Relaxed crystal structures

VSe5 (P-1), relaxed in r2SCAN+rVV10:
{"group": "P-1", "cell": {"a": 10.503, "b": 10.566, "c": 6.49, "alpha": 85.11, "beta": 83.8, "gamma": 66.97}, "sites": [["V", "2i", 0.3438, 0.3403, 0.3196], ["V", "2i", 0.3435, 0.3408, 0.8204], ["Se", "2i", 0.5379, 0.3423, 0.0364], ["Se", "2i", 0.1563, 0.3298, 0.1026], ["Se", "2i", 0.1962, 0.5305, 0.0709], ["Se", "2i", 0.4897, 0.1463, 0.0693], ["Se", "2i", 0.341, 0.5351, 0.5452], ["Se", "2i", 0.3381, 0.1533, 0.5972], ["Se", "2i", 0.5371, 0.1992, 0.557], ["Se", "2i", 0.1472, 0.4815, 0.5818], ["Se", "2i", 0.901, -0.003, 0.1184], ["Se", "2i", -0.0075, 0.1022, 0.5889]]}

Gd2Os (Pnma), relaxed in r2SCAN+rVV10:
{"group": "Pnma", "cell": {"a": 7.241, "b": 4.543, "c": 8.719}, "sites": [["Gd", "4c", 0.8532, 0.25, 0.0764], ["Gd", "4c", 0.9826, 0.25, 0.6667], ["Os", "4c", 0.2528, 0.25, 0.1025]]}

CrTe2 (P-3m1), relaxed in r2SCAN+rVV10:
{"group": "P-3m1", "cell": {"a": 3.837, "c": 6.116}, "sites": [["Cr", "1a", 0, 0, 0], ["Te", "2d", "1/3", "2/3", 0.2517]]}
